Relaxed structures: Pn-3m Cu2O(110) on Fd-3m La2Hf2O7(110)

3 cells of Cu2O(110) on 1 of La2Hf2O7(110), with [1-11] along [1-10]; the film is strained by +3.4% and +3.4% in the plane and −5.9% along its normal. The learned potential PET-MAD placed the film on the substrate, for up to three pairs of terminations. DFT then relaxed up to 6 Å on each side of the interface, with the rest of the substrate held and the rest of the film rigid, and the same atoms of each slab alone.

The strained slab of Pn-3m Cu2O(110) alone (96 Cu and 48 O atoms), relaxed in r2SCAN+rVV10:
144
Lattice="7.5917 0 0 0 10.7363 0 0 0 34.56" pbc="T T F"
Cu 6.86 4.24 6.844
Cu 3.237 2.086 7.103
Cu 3.068 7.479 7.055
O 5.163 1.876 7.338
O 1.304 2.215 7.272
O 2.651 5.647 7.345
O 3.572 9.274 7.335
O 7.509 9.39 7.327
Cu 7.038 1.972 7.385
Cu 1.743 4.027 7.413
Cu 4.572 0.092 7.532
O 6.329 5.923 7.484
Cu 6.959 7.669 7.544
Cu 1.719 9.476 7.52
Cu 4.514 5.582 7.565
Cu 1.698 1.214 8.831
Cu 4.749 3.004 8.8
Cu 4.428 8.545 8.846
Cu 6.918 10.26 8.794
Cu 1.877 6.408 8.894
Cu 7.042 5.102 9.043
O 2.566 0.299 10.213
Cu 4.428 0.347 10.23
Cu 7.035 2.174 10.236
Cu 2.038 3.951 10.22
O 3.904 3.989 10.152
Cu 4.522 5.742 10.246
O 5.138 7.496 10.214
Cu 6.992 7.533 10.25
O 1.253 7.561 10.222
Cu 1.915 9.295 10.237
O 6.287 0.473 10.259
O 0.176 3.882 10.269
Cu 1.945 1.275 11.629
Cu 4.477 3.063 11.632
Cu 7.006 4.854 11.629
Cu 1.946 6.642 11.632
Cu 4.476 8.433 11.629
Cu 7.007 10.221 11.632
Cu 4.473 0.379 13.043
O 5.156 2.099 13.042
O 1.263 2.234 13.041
Cu 7.005 2.164 13.041
Cu 1.942 3.957 13.043
O 2.625 5.678 13.042
Cu 4.474 5.743 13.041
O 6.324 5.813 13.041
Cu 7.003 7.536 13.043
O 0.095 9.257 13.042
Cu 1.944 9.322 13.041
O 3.793 9.391 13.041
Cu 4.476 3.065 14.45
Cu 1.945 6.643 14.45
Cu 7.006 10.222 14.45
Cu 1.946 1.274 14.452
Cu 7.007 4.853 14.452
Cu 4.477 8.432 14.452
O 2.625 0.31 15.862
Cu 4.474 0.375 15.861
O 6.324 0.445 15.862
Cu 7.003 2.168 15.863
O 0.095 3.889 15.862
Cu 1.944 3.954 15.861
O 3.793 4.023 15.862
Cu 4.473 5.747 15.863
O 5.156 7.468 15.862
Cu 7.005 7.532 15.861
O 1.263 7.602 15.862
Cu 1.942 9.326 15.863
Cu 1.945 1.275 17.27
Cu 4.477 3.063 17.273
Cu 7.006 4.854 17.27
Cu 1.946 6.642 17.273
Cu 4.476 8.433 17.27
Cu 7.007 10.221 17.273
Cu 4.473 0.379 18.683
O 5.156 2.099 18.682
O 1.263 2.234 18.682
Cu 7.005 2.164 18.682
Cu 1.942 3.957 18.683
O 2.625 5.678 18.682
Cu 4.474 5.743 18.682
O 6.324 5.813 18.682
Cu 7.003 7.536 18.683
O 0.095 9.257 18.682
Cu 1.944 9.322 18.682
O 3.793 9.391 18.682
Cu 1.946 1.274 20.093
Cu 4.476 3.065 20.091
Cu 7.007 4.853 20.093
Cu 1.945 6.643 20.091
Cu 4.477 8.432 20.093
Cu 7.006 10.222 20.091
O 2.625 0.31 21.503
Cu 4.474 0.375 21.502
O 6.324 0.445 21.503
Cu 7.003 2.168 21.504
O 0.095 3.889 21.503
Cu 1.944 3.954 21.502
O 3.793 4.023 21.503
Cu 4.473 5.747 21.504
O 5.156 7.468 21.503
Cu 7.005 7.532 21.502
O 1.263 7.602 21.503
Cu 1.942 9.326 21.504
Cu 1.945 1.275 22.911
Cu 4.477 3.063 22.914
Cu 7.006 4.854 22.911
Cu 1.946 6.642 22.914
Cu 4.476 8.433 22.911
Cu 7.007 10.221 22.914
Cu 4.526 0.323 24.31
O 5.175 2.066 24.271
Cu 7.033 2.1 24.308
Cu 1.996 3.902 24.31
O 2.644 5.645 24.271
Cu 4.502 5.679 24.308
Cu 7.057 7.481 24.31
O 0.113 9.224 24.271
Cu 1.972 9.258 24.308
O 1.301 2.175 24.369
O 6.362 5.754 24.369
O 3.831 9.333 24.369
Cu 4.379 3.195 25.529
Cu 1.849 6.774 25.529
Cu 6.91 10.352 25.529
Cu 2.007 1.177 25.775
Cu 7.068 4.756 25.775
Cu 4.538 8.335 25.775
O 2.709 0.175 27.124
Cu 4.518 0.2 27.055
Cu 7.136 2.057 27.059
O 0.179 3.753 27.124
Cu 1.988 3.779 27.055
Cu 4.605 5.636 27.059
O 5.24 7.332 27.124
Cu 7.049 7.358 27.055
Cu 2.075 9.215 27.059
O 6.364 0.372 27.178
O 3.834 3.95 27.178
O 1.303 7.529 27.178
Cu 4.879 2.466 27.763
Cu 2.349 6.044 27.763
Cu 7.41 9.623 27.763
